Relaxed structures from a DFT study of gaseous CF3OCHF2; name: difluoromethyl trifluoromethyl ether

They can include metastable forms and fragments. An ion may have rearranged or come apart. Learned potentials proposed many of the starting structures.

The neutral form of the molecule with SMILES FC(F)OC(F)(F)F (2 C, 5 F, 1 H and 1 O atoms, singlet), relaxed in ωB97X-D3(BJ):
9
pbc="F F F"
F -2.14 0.802 -0.007
C -1.133 -0.029 0.288
F -1.616 -1.282 0.291
O -0.196 0.093 -0.735
C 1.113 0.058 -0.368
F 1.843 0.093 -1.468
F 1.439 1.105 0.404
F 1.412 -1.049 0.324
H -0.721 0.209 1.271

The cation of the molecule with SMILES FC(F)OC(F)(F)F (2 C, 5 F, 1 H and 1 O atoms, charge +1, doublet), relaxed in ωB97X-D3(BJ):
9
pbc="F F F"
F -1.145 1.255 0.398
C -1.28 0.039 -0.06
F -2.225 -0.073 -0.942
O -0.088 -0.533 -0.543
C 1.334 -0.062 0.014
F 1.503 1.082 -0.549
F 1.211 -0.015 1.297
F 2.115 -0.982 -0.407
H -1.425 -0.711 0.793

The anion of the molecule with SMILES FC(F)OC(F)(F)F (2 C, 5 F, 1 H and 1 O atoms, charge -1, doublet), relaxed in ωB97X-D3(BJ):
9
pbc="F F F"
F -2.387 0.662 1.465
C -2.121 -0.301 0.568
F -2.304 -1.5 1.147
O 0.365 -0.039 -1.123
C 1.482 0.235 -0.685
F 2.497 -0.721 -0.904
F 2.082 1.413 -1.184
F 1.571 0.436 0.716
H -1.184 -0.184 0

The neutral form of the molecule with SMILES F[CH]OC(F)(F)F (2 C, 4 F, 1 H and 1 O atoms, doublet), relaxed in ωB97X-D3(BJ):
8
pbc="F F F"
F 1.807 -0.119 1.023
C 1.233 0.483 -0.019
O 0.257 -0.264 -0.617
C -0.989 -0.252 -0.048
F -1.527 0.97 -0.075
F -1.75 -1.071 -0.758
F -0.972 -0.662 1.22
H 1.939 0.913 -0.724

The cation of the molecule with SMILES F[CH]OC(F)(F)F (2 C, 4 F, 1 H and 1 O atoms, charge +1, singlet), relaxed in ωB97X-D3(BJ):
8
pbc="F F F"
F 1.359 0.688 0.995
C 1.306 0.313 -0.212
O 0.269 -0.136 -0.718
C -1.073 -0.289 0.066
F -1.399 0.903 0.45
F -1.858 -0.782 -0.819
F -0.822 -1.094 1.049
H 2.217 0.397 -0.811

The anion of the molecule with SMILES F[CH]OC(F)(F)F (2 C, 4 F, 1 H and 1 O atoms, charge -1, singlet), relaxed in ωB97X-D3(BJ):
8
pbc="F F F"
F 1.424 0.357 1.044
C 0.773 0.092 -0.322
O 1.287 -0.855 -0.967
C -0.698 -0.132 0.149
F -1.209 0.912 0.856
F -1.522 -0.271 -0.925
F -0.868 -1.231 0.904
H 0.813 1.128 -0.739

The neutral form of the molecule with SMILES F[C](F)OC(F)F (2 C, 4 F, 1 H and 1 O atoms, doublet), relaxed in ωB97X-D3(BJ):
8
pbc="F F F"
F 2.444 -0.245 0.249
C 1.272 0.006 -0.295
F 1.272 1.21 -0.883
O 0.292 -0.147 0.629
C -1.007 -0.151 0.128
F -1.802 0.173 1.151
F -1.327 -1.394 -0.28
H -1.144 0.548 -0.699

The anion of the molecule with SMILES F[C](F)OC(F)F (2 C, 4 F, 1 H and 1 O atoms, charge -1, singlet), relaxed in ωB97X-D3(BJ):
8
pbc="F F F"
F 2.187 -0.527 -0.55
C 1.184 0.467 -0.487
F 1.819 1.414 0.347
O 0.252 -0.165 0.505
C -0.992 -0.233 0.077
F -1.861 0.402 0.956
F -1.45 -1.546 0.069
H -1.14 0.189 -0.918
